Relaxed crystal structures

KCrO2 (Fd-3m), relaxed in r2SCAN:
{"group": "Fd-3m", "origin": 2, "cell": {"a": 9.122}, "sites": [["K", "16c", 0, 0, 0], ["Cr", "16d", 0.5, 0.5, 0.5], ["O", "32e", 0.2747, 0.2747, 0.2747]]}

CuCrTe2 (Fd-3m), relaxed in r2SCAN:
{"group": "Fd-3m", "origin": 2, "cell": {"a": 11.187}, "sites": [["Cu", "16c", 0, 0, 0], ["Cr", "16d", 0.5, 0.5, 0.5], ["Te", "32e", 0.2506, 0.2506, 0.2506]]}

CuCrTe2 (R3m), relaxed in r2SCAN:
{"group": "R3m", "cell": {"a": 4.084, "c": 19.823}, "sites": [["Cr", "3a", 0, 0, 0], ["Cu", "3a", 0, 0, 0.1368], ["Te", "3a", 0, 0, 0.2634], ["Te", "3a", 0, 0, 0.7493]]}

LiCrTe2 (Pnnm), relaxed in r2SCAN:
{"group": "Pnnm", "cell": {"a": 6.364, "b": 6.953, "c": 4.101}, "sites": [["Cr", "2a", 0, 0, 0], ["Li", "2d", 0, 0.5, 0.5], ["Te", "4g", 0.2654, 0.3376, 0]]}
